Relaxed surfaces of S3Yb4Sb2Mg2 (P-3m1)

Miller indices refer to the conventional cell with roughly a = 4.3 Å, c = 17.0 Å. A slab's termination, or an adsorbate's site, needn't be the most stable one. Unless it was free, the lattice is the bulk crystal's, which may come from another functional.

A (01-14) slab (10 Mg, 15 S, 10 Sb and 20 Yb atoms), relaxed in r2SCAN+rVV10 with the first 11 atoms held:
55
Lattice="4.2601 0 0 0 22.3595 0 0 0 27.3467" pbc="T T F"
Sb 2.13 10.469 13.163
Mg 0 12.104 13.363
S 2.13 6.312 13.542
Yb 0 8.222 13.5
Yb 0 4.366 13.614
Yb 0 0.504 13.733
S 2.13 2.435 13.673
Yb 0 19.007 13.847
S 2.13 20.918 13.805
Mg 0 15.125 13.983
Sb 2.13 16.761 14.183
Sb 2.13 5.338 7.203
Mg 0 6.888 7.579
Yb 0 3.399 8.065
S 2.13 1.544 8.192
Mg 0 10.178 8.163
Sb 2.13 11.888 8.261
S 2.13 20.167 8.308
Yb 0 14.345 8.418
S 2.13 16.293 8.375
Yb 0 22.087 8.367
Yb 0 18.29 8.469
Sb 0 8.042 10.131
Yb 2.13 5.797 10.523
Mg 2.13 9.67 10.496
S 0 3.932 10.809
Yb 2.13 2.016 10.922
S 0 0.073 11.029
Mg 2.13 12.617 10.975
Yb 2.13 16.587 11.134
Yb 2.13 20.512 11.075
S 0 18.532 11.151
Sb 0 14.267 11.422
Sb 0 12.963 15.924
S 0 8.697 16.196
Yb 2.13 10.643 16.213
S 0 4.797 16.317
Yb 2.13 6.718 16.272
Yb 2.13 2.854 16.425
Mg 2.13 14.613 16.372
S 0 0.938 16.538
Yb 2.13 21.433 16.824
Mg 2.13 17.559 16.85
Sb 0 19.187 17.215
Yb 0 8.94 18.878
Yb 0 12.885 18.929
Yb 0 5.142 18.979
S 2.13 7.063 19.039
S 2.13 10.937 18.972
Sb 2.13 15.341 19.086
S 2.13 3.326 19.154
Mg 0 17.052 19.184
Yb 0 1.471 19.282
Mg 0 20.342 19.768
Sb 2.13 21.892 20.144

A (01-13) slab (8 Mg, 12 S, 8 Sb and 16 Yb atoms), relaxed in r2SCAN+rVV10 with the first 16 atoms held:
44
Lattice="4.2601 0 0 -2.1301 20.1163 0 0 0 26.5328" pbc="T T F"
S 2.13 16.259 11.322
Yb 0 18.195 11.519
S 0 0 11.726
Yb 2.13 1.921 11.933
S 0 3.858 12.13
Sb 0 8.027 12.328
Yb 2.13 5.756 12.352
Mg 2.13 9.62 12.751
Mg 2.13 12.527 13.781
Sb 0 14.119 14.205
Yb 2.13 16.39 14.181
S 0 18.288 14.403
Yb 0 0.109 14.6
S 2.13 2.03 14.807
Yb 0 3.951 15.014
S 2.13 5.888 15.21
Mg 2.13 8.433 7.479
Sb 0 10.116 7.582
Yb 2.13 12.489 8.136
S 0 14.438 8.337
Yb 2.13 16.397 8.65
Sb 2.13 5.906 8.67
S 0 18.312 8.736
Yb 0 0.087 9.059
S 2.13 1.967 9.16
Yb 0 3.788 9.369
Mg 0 7.338 9.618
Mg 0 10.379 10.382
Sb 2.13 11.984 11.112
Yb 0 14.331 11.117
Yb 0 7.815 15.416
Sb 2.13 10.162 15.421
Mg 0 11.767 16.151
Mg 0 14.808 16.915
Yb 0 18.358 17.164
S 0 0.063 17.373
Yb 2.13 1.943 17.474
S 0 3.834 17.797
Yb 2.13 5.749 17.883
Sb 2.13 16.24 17.863
S 0 7.708 18.196
Yb 2.13 9.657 18.396
Sb 0 12.03 18.951
Mg 2.13 13.714 19.054

A (01-12) slab (8 Mg, 12 S, 8 Sb and 16 Yb atoms), relaxed in r2SCAN+rVV10 with the first 16 atoms held:
44
Lattice="4.2601 0 0 0 18.3468 0 0 0 30.6257" pbc="T T F"
Mg 2.13 9.311 12.872
Yb 0 17.972 13.097
S 2.13 1.484 13.624
Yb 0 3.343 14.151
Mg 2.13 12.004 14.376
S 2.13 5.219 14.67
Sb 0 13.502 15.061
Yb 0 7.053 15.207
Yb 2.13 15.745 15.419
Sb 2.13 9.296 15.565
S 0 17.579 15.956
Mg 0 10.795 16.25
Yb 2.13 1.109 16.475
S 0 2.968 17.002
Yb 2.13 4.827 17.528
Mg 0 13.487 17.754
Sb 0 10.76 7.811
Mg 2.13 9.316 8.822
Yb 2.13 12.962 8.809
S 0 14.879 9.376
Yb 2.13 16.71 10.031
S 0 0.249 10.405
Mg 0 10.644 10.629
Yb 2.13 2.072 11.022
S 0 3.914 11.44
Sb 0 7.945 11.562
Sb 2.13 12.015 11.691
Yb 2.13 5.713 11.936
Yb 0 14.266 12.068
S 2.13 16.113 12.678
S 0 6.685 17.948
Yb 2.13 8.532 18.558
Yb 0 17.085 18.69
Sb 0 10.783 18.935
Sb 2.13 14.854 19.063
S 2.13 0.537 19.185
Yb 0 2.38 19.603
Mg 2.13 12.154 19.997
S 2.13 4.202 20.221
Yb 0 6.088 20.595
S 2.13 7.919 21.249
Yb 0 9.836 21.817
Mg 0 13.482 21.804
Sb 2.13 12.038 22.815
